Relaxed structures from a DFT study of Al at the coincidence interface of Rh(111) with bcc Ta(110)

They can include metastable forms and reference structures, such as a clean host or a free molecule. Learned potentials proposed many of the starting structures, and made any amorphous part.

A periodic cell (AlRh83Ta40), relaxed in r2SCAN with the first 22 atoms held:
124
Lattice="-4.0309 6.9817 0 -6.7181 -6.9817 0 -1.6862 0.5122 24.852" pbc="T T T"
Ta -6.962 -2.056 20.617
Ta -7.423 0.761 20.642
Ta -2.049 0.761 20.642
Ta -5.618 4.926 20.617
Ta -9.33 -3.496 20.652
Ta -9.821 -0.754 20.651
Ta -4.446 -0.754 20.651
Ta -10.343 2.073 20.652
Ta -4.969 2.073 20.652
Ta -7.986 3.486 20.652
Rh -5.959 -2.443 22.842
Rh -4.616 4.539 22.842
Rh -7.479 -4.71 22.873
Rh -8.701 -2.368 22.888
Rh -7.414 -0.171 22.936
Rh -8.74 2.199 22.877
Rh -3.366 2.199 22.877
Rh -6.136 2.272 22.873
Rh -7.358 4.614 22.888
Rh -6.07 6.811 22.936
Rh -10.134 -0.016 22.974
Rh -4.759 -0.016 22.974
Rh -7.063 -6.051 0.292
Rh -8.377 -3.724 0.293
Rh -5.701 -3.697 0.27
Rh -9.741 -1.394 0.298
Rh -7.085 -1.362 0.311
Rh -4.366 -1.391 0.301
Rh -1.708 -1.362 0.313
Rh -5.721 0.929 0.299
Rh -8.421 0.979 0.315
Rh -3.048 0.978 0.315
Rh -7.034 3.259 0.295
Rh -4.358 3.285 0.27
Rh -7.051 -4.483 2.479
Rh -8.402 -2.161 2.483
Rh -5.717 -2.159 2.483
Rh -3.027 -2.16 2.483
Rh -9.751 0.171 2.481
Rh -7.067 0.175 2.489
Rh -4.372 0.171 2.493
Rh -1.685 0.177 2.483
Rh -8.399 2.51 2.483
Rh -5.707 2.499 2.476
Rh -3.022 2.512 2.48
Rh -4.373 4.825 2.489
Rh -5.712 -5.26 4.673
Rh -7.06 -2.935 4.679
Rh -4.367 -2.933 4.681
Rh -8.393 -0.6 4.662
Rh -5.715 -0.608 4.674
Rh -3.03 -0.602 4.664
Rh -7.052 1.728 4.676
Rh -4.37 1.718 4.657
Rh -1.681 1.723 4.676
Rh -5.712 4.048 4.675
Rh -3.027 4.047 4.679
Rh -4.369 6.374 4.676
Rh -7.058 -6.038 6.871
Rh -8.413 -3.71 6.879
Rh -5.714 -3.719 6.87
Rh -9.746 -1.382 6.871
Rh -7.054 -1.387 6.861
Rh -4.363 -1.37 6.864
Rh -8.393 0.942 6.866
Rh -5.705 0.949 6.865
Rh -3.023 0.947 6.869
Rh -7.058 3.276 6.87
Rh -4.374 3.275 6.871
Rh -5.704 5.593 6.863
Rh -5.69 -2.19 9.035
Rh -7.032 0.141 9.034
Rh -1.637 0.119 9.034
Rh -9.741 0.174 9.049
Rh -4.364 0.191 9.05
Al -4.342 4.773 9.04
Rh -7.083 -4.472 9.056
Rh -3.031 -2.152 9.054
Rh -8.389 -2.14 9.062
Rh -8.406 2.49 9.081
Rh -5.735 2.525 9.052
Rh -3.038 2.505 9.085
Rh -5.654 -0.683 11.225
Rh -2.994 -0.538 11.25
Rh -4.307 6.255 11.232
Rh -7.037 -2.91 11.325
Rh -8.378 -0.543 11.26
Rh -9.832 1.73 11.331
Rh -7.089 1.663 11.31
Rh -4.456 1.742 11.339
Rh -1.697 1.657 11.31
Rh -5.701 4.073 11.315
Rh -9.633 -2.988 11.361
Rh -4.279 -2.986 11.35
Ta -7.832 -4.141 13.546
Ta -11.353 0.096 13.54
Ta -5.983 0.087 13.543
Ta -6.483 2.834 13.543
Ta -5.458 -2.738 13.558
Ta -8.384 -1.421 13.568
Ta -2.999 -1.425 13.559
Ta -8.842 1.392 13.575
Ta -3.466 1.383 13.574
Ta -4.12 4.242 13.552
Ta -6.342 -4.865 15.936
Ta -9.326 -3.462 15.921
Ta -6.9 -2.08 15.925
Ta -9.861 -0.669 15.914
Ta -4.482 -0.673 15.912
Ta -7.422 0.721 15.927
Ta -2.048 0.722 15.93
Ta -4.997 2.117 15.935
Ta -7.981 3.519 15.923
Ta -5.556 4.907 15.922
Ta -7.82 -4.182 18.279
Ta -5.432 -2.778 18.26
Ta -8.381 -1.381 18.271
Ta -3.007 -1.381 18.271
Ta -11.322 0.013 18.286
Ta -5.946 0.013 18.284
Ta -8.903 1.417 18.279
Ta -3.528 1.418 18.276
Ta -6.477 2.8 18.279
Ta -4.089 4.204 18.257

A periodic cell (AlRh83Ta40), relaxed in r2SCAN with the first 22 atoms held:
124
Lattice="-4.0309 6.9817 0 -6.7181 -6.9817 0 -1.6862 0.5122 24.852" pbc="T T T"
Ta -6.962 -2.056 20.617
Ta -7.423 0.761 20.642
Ta -2.049 0.761 20.642
Ta -5.618 4.926 20.617
Ta -9.33 -3.496 20.652
Ta -9.821 -0.754 20.651
Ta -4.446 -0.754 20.651
Ta -10.343 2.073 20.652
Ta -4.969 2.073 20.652
Ta -7.986 3.486 20.652
Rh -5.959 -2.443 22.842
Rh -4.616 4.539 22.842
Rh -7.479 -4.71 22.873
Rh -8.701 -2.368 22.888
Rh -7.414 -0.171 22.936
Rh -8.74 2.199 22.877
Rh -3.366 2.199 22.877
Rh -6.136 2.272 22.873
Rh -7.358 4.614 22.888
Rh -6.07 6.811 22.936
Rh -10.134 -0.016 22.974
Rh -4.759 -0.016 22.974
Rh -7.068 -6.047 0.294
Rh -8.381 -3.718 0.295
Rh -5.706 -3.692 0.27
Rh -9.744 -1.389 0.297
Rh -7.088 -1.357 0.31
Rh -4.369 -1.388 0.298
Rh -1.712 -1.359 0.318
Rh -5.724 0.935 0.294
Rh -8.426 0.984 0.313
Rh -3.053 0.984 0.314
Rh -7.038 3.264 0.294
Rh -4.363 3.291 0.271
Rh -7.058 -4.473 2.482
Rh -3.039 -2.15 2.489
Rh -8.406 -2.15 2.482
Rh -5.725 -2.147 2.483
Rh -9.755 0.181 2.481
Rh -7.071 0.185 2.484
Rh -4.383 0.181 2.484
Rh -1.698 0.186 2.483
Rh -8.406 2.517 2.478
Rh -5.715 2.508 2.479
Rh -3.032 2.518 2.479
Rh -4.379 4.837 2.493
Rh -5.722 -5.246 4.667
Rh -7.068 -2.925 4.679
Rh -4.373 -2.919 4.666
Rh -8.41 -0.596 4.676
Rh -5.723 -0.597 4.677
Rh -3.033 -0.59 4.676
Rh -7.066 1.735 4.674
Rh -4.377 1.737 4.673
Rh -1.689 1.738 4.671
Rh -5.724 4.057 4.677
Rh -3.043 4.064 4.662
Rh -4.38 6.385 4.665
Rh -7.069 -6.011 6.861
Rh -8.407 -3.703 6.88
Rh -5.729 -3.71 6.864
Rh -9.753 -1.368 6.868
Rh -7.065 -1.379 6.871
Rh -4.374 -1.367 6.866
Rh -8.415 0.958 6.869
Rh -5.723 0.964 6.868
Rh -3.03 0.964 6.863
Rh -7.077 3.29 6.867
Rh -4.378 3.286 6.867
Rh -5.714 5.608 6.867
Rh -5.717 -2.19 9.037
Rh -7.051 0.169 9.039
Rh -4.389 0.208 9.047
Rh -1.676 0.186 9.036
Rh -4.355 4.817 9.034
Al -7.112 -4.442 9.081
Rh -8.401 -2.132 9.05
Rh -3.042 -2.127 9.054
Rh -9.777 0.235 9.05
Rh -8.418 2.513 9.071
Rh -5.753 2.534 9.06
Rh -3.061 2.497 9.078
Rh -5.701 -0.645 11.215
Rh -4.355 6.34 11.214
Rh -9.681 -2.94 11.315
Rh -7.082 -2.856 11.343
Rh -4.322 -2.944 11.32
Rh -8.419 -0.498 11.263
Rh -3.05 -0.506 11.256
Rh -7.128 1.691 11.316
Rh -1.761 1.691 11.327
Rh -5.738 4.112 11.32
Rh -9.876 1.785 11.356
Rh -4.489 1.774 11.37
Ta -5.967 0.071 13.549
Ta -6.461 2.809 13.545
Ta -4.107 4.226 13.543
Ta -7.795 -4.176 13.553
Ta -5.447 -2.752 13.557
Ta -8.362 -1.447 13.557
Ta -2.987 -1.445 13.552
Ta -11.337 0.067 13.552
Ta -8.835 1.375 13.576
Ta -3.454 1.374 13.586
Ta -6.328 -4.883 15.943
Ta -9.317 -3.478 15.919
Ta -6.892 -2.092 15.922
Ta -9.845 -0.689 15.913
Ta -4.47 -0.688 15.912
Ta -7.41 0.706 15.931
Ta -2.036 0.705 15.928
Ta -4.987 2.101 15.94
Ta -7.974 3.502 15.919
Ta -5.55 4.887 15.92
Ta -7.816 -4.188 18.281
Ta -5.428 -2.785 18.259
Ta -8.378 -1.39 18.27
Ta -3.003 -1.389 18.27
Ta -11.316 0.004 18.285
Ta -5.941 0.003 18.286
Ta -8.897 1.41 18.279
Ta -3.524 1.41 18.278
Ta -6.472 2.794 18.279
Ta -4.084 4.196 18.258

A periodic cell (AlRh83Ta40), relaxed in r2SCAN with the first 22 atoms held:
124
Lattice="-4.0309 6.9817 0 -6.7181 -6.9817 0 -1.6862 0.5122 24.852" pbc="T T T"
Ta -6.962 -2.056 20.617
Ta -7.423 0.761 20.642
Ta -2.049 0.761 20.642
Ta -5.618 4.926 20.617
Ta -9.33 -3.496 20.652
Ta -9.821 -0.754 20.651
Ta -4.446 -0.754 20.651
Ta -10.343 2.073 20.652
Ta -4.969 2.073 20.652
Ta -7.986 3.486 20.652
Rh -5.959 -2.443 22.842
Rh -4.616 4.539 22.842
Rh -7.479 -4.71 22.873
Rh -8.701 -2.368 22.888
Rh -7.414 -0.171 22.936
Rh -8.74 2.199 22.877
Rh -3.366 2.199 22.877
Rh -6.136 2.272 22.873
Rh -7.358 4.614 22.888
Rh -6.07 6.811 22.936
Rh -10.134 -0.016 22.974
Rh -4.759 -0.016 22.974
Rh -7.062 -6.044 0.293
Rh -8.376 -3.716 0.295
Rh -5.699 -3.69 0.268
Rh -9.738 -1.386 0.298
Rh -7.083 -1.354 0.313
Rh -4.365 -1.386 0.297
Rh -1.708 -1.353 0.314
Rh -5.719 0.937 0.294
Rh -8.42 0.987 0.312
Rh -3.045 0.984 0.32
Rh -7.032 3.266 0.295
Rh -4.357 3.292 0.269
Rh -7.047 -4.466 2.476
Rh -8.4 -2.145 2.49
Rh -5.715 -2.145 2.482
Rh -3.026 -2.147 2.485
Rh -9.745 0.185 2.481
Rh -7.063 0.19 2.484
Rh -4.377 0.183 2.487
Rh -1.685 0.191 2.493
Rh -8.396 2.523 2.481
Rh -5.706 2.514 2.479
Rh -3.023 2.524 2.48
Rh -4.372 4.838 2.482
Rh -5.711 -5.241 4.673
Rh -7.057 -2.917 4.676
Rh -4.369 -2.917 4.68
Rh -8.397 -0.589 4.676
Rh -5.704 -0.582 4.661
Rh -3.023 -0.588 4.674
Rh -7.053 1.739 4.674
Rh -4.365 1.746 4.672
Rh -1.679 1.737 4.66
Rh -5.71 4.066 4.679
Rh -3.023 4.067 4.676
Rh -4.373 6.398 4.659
Rh -7.054 -6.01 6.862
Rh -8.406 -3.679 6.872
Rh -5.717 -3.699 6.873
Rh -9.73 -1.365 6.868
Rh -7.053 -1.369 6.864
Rh -4.363 -1.356 6.859
Rh -8.397 0.964 6.873
Rh -5.707 0.968 6.865
Rh -3.015 0.965 6.867
Rh -7.058 3.296 6.876
Rh -4.364 3.287 6.867
Rh -5.698 5.627 6.863
Rh -5.681 -2.154 9.033
Rh -9.728 0.196 9.047
Rh -7.031 0.167 9.037
Rh -4.373 0.204 9.05
Rh -1.64 0.187 9.035
Rh -4.347 4.811 9.037
Rh -7.088 -4.415 9.053
Al -8.391 -2.11 9.06
Rh -3.015 -2.109 9.055
Rh -8.414 2.513 9.082
Rh -5.728 2.545 9.059
Rh -3.037 2.522 9.076
Rh -5.659 -0.639 11.221
Rh -4.305 6.345 11.212
Rh -9.662 -2.913 11.319
Rh -4.292 -2.929 11.323
Rh -7.06 -2.844 11.334
Rh -8.38 -0.476 11.286
Rh -3 -0.488 11.261
Rh -7.102 1.717 11.299
Rh -1.724 1.722 11.298
Rh -5.711 4.128 11.339
Rh -9.839 1.799 11.363
Rh -4.466 1.789 11.359
Ta -5.469 -2.777 13.549
Ta -11.375 0.049 13.544
Ta -6 0.053 13.549
Ta -6.486 2.799 13.545
Ta -4.125 4.207 13.549
Ta -7.824 -4.197 13.553
Ta -8.386 -1.477 13.561
Ta -3.02 -1.46 13.553
Ta -8.853 1.349 13.583
Ta -3.481 1.358 13.584
Ta -6.347 -4.895 15.942
Ta -9.335 -3.491 15.918
Ta -6.906 -2.108 15.923
Ta -9.868 -0.705 15.912
Ta -4.493 -0.701 15.915
Ta -7.43 0.692 15.929
Ta -2.055 0.692 15.929
Ta -5.008 2.091 15.941
Ta -7.992 3.491 15.916
Ta -5.57 4.874 15.923
Ta -7.825 -4.194 18.28
Ta -5.436 -2.792 18.258
Ta -8.386 -1.396 18.27
Ta -3.012 -1.396 18.27
Ta -11.325 -0.003 18.286
Ta -5.95 -0.002 18.286
Ta -8.908 1.402 18.279
Ta -3.533 1.404 18.279
Ta -6.482 2.786 18.279
Ta -4.094 4.191 18.258

A periodic cell (AlRh83Ta40), relaxed in r2SCAN with the first 22 atoms held:
124
Lattice="-4.0309 6.9817 0 -6.7181 -6.9817 0 -1.6862 0.5122 24.852" pbc="T T T"
Ta -6.962 -2.056 20.617
Ta -7.423 0.761 20.642
Ta -2.049 0.761 20.642
Ta -5.618 4.926 20.617
Ta -9.33 -3.496 20.652
Ta -9.821 -0.754 20.651
Ta -4.446 -0.754 20.651
Ta -10.343 2.073 20.652
Ta -4.969 2.073 20.652
Ta -7.986 3.486 20.652
Rh -5.959 -2.443 22.842
Rh -4.616 4.539 22.842
Rh -7.479 -4.71 22.873
Rh -8.701 -2.368 22.888
Rh -7.414 -0.171 22.936
Rh -8.74 2.199 22.877
Rh -3.366 2.199 22.877
Rh -6.136 2.272 22.873
Rh -7.358 4.614 22.888
Rh -6.07 6.811 22.936
Rh -10.134 -0.016 22.974
Rh -4.759 -0.016 22.974
Rh -7.06 -6.045 0.296
Rh -8.375 -3.719 0.3
Rh -5.698 -3.693 0.269
Rh -9.738 -1.389 0.298
Rh -7.081 -1.357 0.313
Rh -4.362 -1.389 0.297
Rh -1.706 -1.357 0.313
Rh -5.717 0.935 0.294
Rh -8.417 0.984 0.315
Rh -3.043 0.984 0.314
Rh -7.029 3.264 0.293
Rh -4.354 3.29 0.269
Rh -7.041 -4.473 2.487
Rh -8.395 -2.15 2.483
Rh -3.021 -2.151 2.486
Rh -5.708 -2.147 2.481
Rh -9.743 0.177 2.482
Rh -7.056 0.184 2.489
Rh -4.368 0.176 2.482
Rh -1.682 0.183 2.485
Rh -8.388 2.518 2.48
Rh -5.702 2.508 2.477
Rh -3.02 2.517 2.486
Rh -4.367 4.835 2.486
Rh -5.707 -5.245 4.659
Rh -7.047 -2.93 4.663
Rh -4.36 -2.924 4.682
Rh -8.387 -0.594 4.674
Rh -5.703 -0.594 4.675
Rh -3.017 -0.594 4.677
Rh -7.044 1.733 4.674
Rh -4.351 1.74 4.658
Rh -1.671 1.733 4.672
Rh -5.704 4.056 4.679
Rh -3.012 4.062 4.681
Rh -4.357 6.388 4.679
Rh -7.039 -6.01 6.862
Rh -8.39 -3.696 6.874
Rh -5.705 -3.706 6.867
Rh -9.719 -1.365 6.867
Rh -7.038 -1.365 6.868
Rh -4.355 -1.37 6.872
Rh -8.378 0.956 6.87
Rh -5.702 0.958 6.866
Rh -3.012 0.961 6.862
Rh -7.052 3.28 6.879
Rh -4.355 3.274 6.871
Rh -5.692 5.609 6.869
Rh -5.679 -2.16 9.034
Rh -9.746 0.193 9.049
Al -7.007 0.178 9.023
Rh -1.635 0.167 9.038
Rh -4.326 4.815 9.04
Rh -7.062 -4.442 9.051
Rh -8.372 -2.097 9.056
Rh -3.009 -2.128 9.061
Rh -4.346 0.202 9.053
Rh -8.397 2.487 9.077
Rh -5.727 2.517 9.054
Rh -3.03 2.498 9.081
Rh -5.624 -0.661 11.23
Rh -4.282 6.314 11.242
Rh -9.643 -2.953 11.336
Rh -4.262 -2.956 11.341
Rh -7.035 -2.871 11.323
Rh -8.328 -0.508 11.254
Rh -2.971 -0.524 11.263
Rh -7.06 1.68 11.296
Rh -1.7 1.686 11.304
Rh -9.809 1.764 11.336
Rh -5.693 4.1 11.326
Rh -4.445 1.758 11.35
Ta -7.839 -4.164 13.544
Ta -11.384 0.067 13.549
Ta -6.028 0.069 13.543
Ta -6.511 2.816 13.548
Ta -5.479 -2.758 13.55
Ta -8.421 -1.446 13.553
Ta -3.03 -1.446 13.56
Ta -8.87 1.371 13.582
Ta -3.485 1.365 13.582
Ta -4.141 4.212 13.551
Ta -6.358 -4.882 15.941
Ta -9.343 -3.479 15.919
Ta -6.918 -2.095 15.919
Ta -9.877 -0.691 15.917
Ta -4.504 -0.688 15.91
Ta -7.44 0.703 15.928
Ta -2.064 0.704 15.929
Ta -5.014 2.101 15.936
Ta -8 3.503 15.921
Ta -5.574 4.885 15.923
Ta -7.829 -4.189 18.279
Ta -5.441 -2.786 18.258
Ta -8.389 -1.391 18.271
Ta -3.016 -1.391 18.27
Ta -11.329 0.003 18.287
Ta -5.954 0.003 18.284
Ta -8.91 1.409 18.28
Ta -3.536 1.409 18.278
Ta -6.485 2.792 18.279
Ta -4.097 4.195 18.259

A periodic cell (AlRh83Ta40), relaxed in r2SCAN with the first 22 atoms held:
124
Lattice="-4.0309 6.9817 0 -6.7181 -6.9817 0 -1.6862 0.5122 24.852" pbc="T T T"
Ta -6.962 -2.056 20.617
Ta -7.423 0.761 20.642
Ta -2.049 0.761 20.642
Ta -5.618 4.926 20.617
Ta -9.33 -3.496 20.652
Ta -9.821 -0.754 20.651
Ta -4.446 -0.754 20.651
Ta -10.343 2.073 20.652
Ta -4.969 2.073 20.652
Ta -7.986 3.486 20.652
Rh -5.959 -2.443 22.842
Rh -4.616 4.539 22.842
Rh -7.479 -4.71 22.873
Rh -8.701 -2.368 22.888
Rh -7.414 -0.171 22.936
Rh -8.74 2.199 22.877
Rh -3.366 2.199 22.877
Rh -6.136 2.272 22.873
Rh -7.358 4.614 22.888
Rh -6.07 6.811 22.936
Rh -10.134 -0.016 22.974
Rh -4.759 -0.016 22.974
Rh -7.071 -6.05 0.293
Rh -8.385 -3.721 0.295
Rh -5.709 -3.696 0.268
Rh -9.747 -1.392 0.297
Rh -7.091 -1.361 0.311
Rh -4.373 -1.393 0.302
Rh -1.717 -1.361 0.311
Rh -5.728 0.931 0.295
Rh -8.429 0.98 0.315
Rh -3.055 0.98 0.315
Rh -7.041 3.261 0.296
Rh -4.364 3.286 0.27
Rh -7.063 -4.482 2.476
Rh -8.416 -2.156 2.483
Rh -5.732 -2.155 2.487
Rh -3.037 -2.155 2.492
Rh -9.762 0.172 2.484
Rh -7.077 0.18 2.486
Rh -4.388 0.172 2.482
Rh -1.7 0.18 2.482
Rh -8.411 2.51 2.48
Rh -5.72 2.5 2.476
Rh -3.036 2.511 2.484
Rh -4.383 4.828 2.482
Rh -5.732 -5.255 4.671
Rh -7.068 -2.927 4.663
Rh -4.387 -2.933 4.678
Rh -8.417 -0.606 4.677
Rh -5.728 -0.599 4.677
Rh -3.042 -0.608 4.663
Rh -7.071 1.728 4.674
Rh -4.385 1.726 4.668
Rh -1.698 1.727 4.671
Rh -3.043 4.048 4.677
Rh -5.735 4.052 4.666
Rh -4.387 6.377 4.676
Rh -7.083 -6.033 6.867
Rh -8.43 -3.708 6.867
Rh -5.738 -3.714 6.861
Rh -9.763 -1.383 6.875
Rh -7.067 -1.384 6.863
Rh -4.379 -1.375 6.87
Rh -8.42 0.951 6.867
Rh -5.729 0.958 6.865
Rh -3.046 0.959 6.863
Rh -7.082 3.285 6.867
Rh -4.383 3.261 6.869
Rh -5.728 5.595 6.865
Rh -7.102 -4.457 9.048
Rh -5.722 -2.193 9.033
Rh -7.055 0.16 9.038
Rh -1.688 0.17 9.033
Rh -4.351 4.762 9.039
Rh -8.416 -2.145 9.052
Rh -3.035 -2.13 9.055
Rh -9.783 0.184 9.053
Rh -4.401 0.211 9.051
Rh -8.439 2.491 9.079
Rh -5.775 2.509 9.056
Al -3.058 2.47 9.094
Rh -5.72 -0.677 11.22
Rh -4.365 6.304 11.227
Rh -4.318 -2.967 11.317
Rh -7.094 -2.905 11.321
Rh -8.432 -0.528 11.254
Rh -3.057 -0.512 11.254
Rh -7.133 1.669 11.32
Rh -1.751 1.673 11.318
Rh -2.979 4.007 11.339
Rh -5.736 4.09 11.315
Rh -9.876 1.734 11.364
Rh -4.515 1.736 11.374
Ta -5.448 -2.736 13.546
Ta -5.957 0.091 13.545
Ta -6.462 2.832 13.546
Ta -7.799 -4.151 13.558
Ta -8.357 -1.431 13.556
Ta -2.987 -1.428 13.551
Ta -11.338 0.092 13.552
Ta -8.828 1.39 13.583
Ta -3.445 1.398 13.584
Ta -4.109 4.25 13.561
Ta -6.326 -4.867 15.942
Ta -9.314 -3.463 15.928
Ta -6.889 -2.079 15.922
Ta -9.844 -0.675 15.913
Ta -4.469 -0.675 15.909
Ta -7.409 0.719 15.928
Ta -2.036 0.72 15.93
Ta -4.985 2.116 15.937
Ta -7.971 3.517 15.919
Ta -5.549 4.903 15.922
Ta -7.815 -4.182 18.282
Ta -5.427 -2.779 18.258
Ta -8.376 -1.384 18.271
Ta -3.002 -1.382 18.269
Ta -11.315 0.011 18.287
Ta -5.941 0.011 18.284
Ta -8.896 1.416 18.278
Ta -3.524 1.417 18.279
Ta -6.471 2.801 18.279
Ta -4.084 4.204 18.26

A periodic cell (AlRh83Ta40), relaxed in r2SCAN with the first 22 atoms held:
124
Lattice="-4.0309 6.9817 0 -6.7181 -6.9817 0 -1.6862 0.5122 24.852" pbc="T T T"
Ta -6.962 -2.056 20.617
Ta -7.423 0.761 20.642
Ta -2.049 0.761 20.642
Ta -5.618 4.926 20.617
Ta -9.33 -3.496 20.652
Ta -9.821 -0.754 20.651
Ta -4.446 -0.754 20.651
Ta -10.343 2.073 20.652
Ta -4.969 2.073 20.652
Ta -7.986 3.486 20.652
Rh -5.959 -2.443 22.842
Rh -4.616 4.539 22.842
Rh -7.479 -4.71 22.873
Rh -8.701 -2.368 22.888
Rh -7.414 -0.171 22.936
Rh -8.74 2.199 22.877
Rh -3.366 2.199 22.877
Rh -6.136 2.272 22.873
Rh -7.358 4.614 22.888
Rh -6.07 6.811 22.936
Rh -10.134 -0.016 22.974
Rh -4.759 -0.016 22.974
Rh -7.071 -6.047 0.293
Rh -8.384 -3.718 0.295
Rh -5.71 -3.694 0.274
Rh -9.746 -1.39 0.298
Rh -7.092 -1.357 0.312
Rh -4.371 -1.39 0.299
Rh -1.715 -1.358 0.311
Rh -5.726 0.934 0.295
Rh -8.43 0.984 0.317
Rh -3.054 0.983 0.315
Rh -7.04 3.262 0.295
Rh -4.364 3.289 0.269
Rh -7.066 -4.475 2.482
Rh -8.414 -2.15 2.486
Rh -5.729 -2.148 2.483
Rh -3.038 -2.15 2.483
Rh -9.762 0.177 2.483
Rh -7.076 0.184 2.482
Rh -4.386 0.178 2.487
Rh -1.701 0.182 2.483
Rh -8.409 2.519 2.49
Rh -5.715 2.508 2.477
Rh -3.037 2.518 2.482
Rh -4.384 4.833 2.485
Rh -5.73 -5.248 4.67
Rh -7.072 -2.92 4.679
Rh -4.387 -2.929 4.669
Rh -8.414 -0.593 4.676
Rh -5.727 -0.593 4.671
Rh -3.042 -0.594 4.673
Rh -7.076 1.738 4.658
Rh -4.385 1.734 4.673
Rh -1.69 1.739 4.661
Rh -5.731 4.057 4.679
Rh -3.042 4.056 4.682
Rh -4.388 6.387 4.676
Rh -7.078 -6.017 6.86
Rh -8.426 -3.699 6.875
Rh -5.731 -3.71 6.87
Rh -9.756 -1.366 6.871
Rh -7.064 -1.37 6.862
Rh -4.386 -1.359 6.867
Rh -8.412 0.968 6.861
Rh -5.727 0.957 6.865
Rh -3.044 0.953 6.866
Rh -7.085 3.286 6.87
Rh -4.394 3.269 6.878
Rh -5.728 5.607 6.87
Rh -5.718 -2.164 9.028
Rh -3.05 -2.095 9.045
Rh -7.057 0.165 9.034
Al -4.395 0.223 9.043
Rh -1.663 0.177 9.036
Rh -4.369 4.807 9.042
Rh -7.109 -4.456 9.056
Rh -8.406 -2.114 9.056
Rh -9.771 0.207 9.055
Rh -8.428 2.514 9.078
Rh -5.755 2.524 9.054
Rh -3.073 2.487 9.088
Rh -5.696 -0.634 11.209
Rh -3.073 -0.492 11.246
Rh -4.364 6.328 11.231
Rh -7.085 -2.864 11.326
Rh -4.318 -2.929 11.303
Rh -8.421 -0.501 11.27
Rh -7.119 1.697 11.31
Rh -1.763 1.69 11.324
Rh -5.744 4.121 11.329
Rh -2.975 4.05 11.313
Rh -9.868 1.772 11.357
Rh -4.493 1.786 11.383
Ta -7.8 -4.166 13.542
Ta -5.442 -2.747 13.546
Ta -2.975 -1.442 13.544
Ta -6.461 2.807 13.548
Ta -4.109 4.232 13.548
Ta -8.365 -1.439 13.558
Ta -11.334 0.076 13.558
Ta -5.963 0.071 13.55
Ta -8.835 1.384 13.581
Ta -3.456 1.376 13.594
Ta -6.331 -4.877 15.942
Ta -9.316 -3.473 15.919
Ta -6.889 -2.091 15.919
Ta -9.845 -0.686 15.916
Ta -4.468 -0.688 15.908
Ta -7.411 0.708 15.925
Ta -2.036 0.711 15.93
Ta -4.988 2.107 15.943
Ta -7.973 3.506 15.918
Ta -5.549 4.894 15.921
Ta -7.815 -4.185 18.28
Ta -5.427 -2.783 18.258
Ta -8.377 -1.388 18.269
Ta -3.003 -1.387 18.269
Ta -11.315 0.007 18.287
Ta -5.941 0.006 18.284
Ta -8.898 1.412 18.28
Ta -3.524 1.412 18.279
Ta -6.472 2.796 18.279
Ta -4.084 4.199 18.259
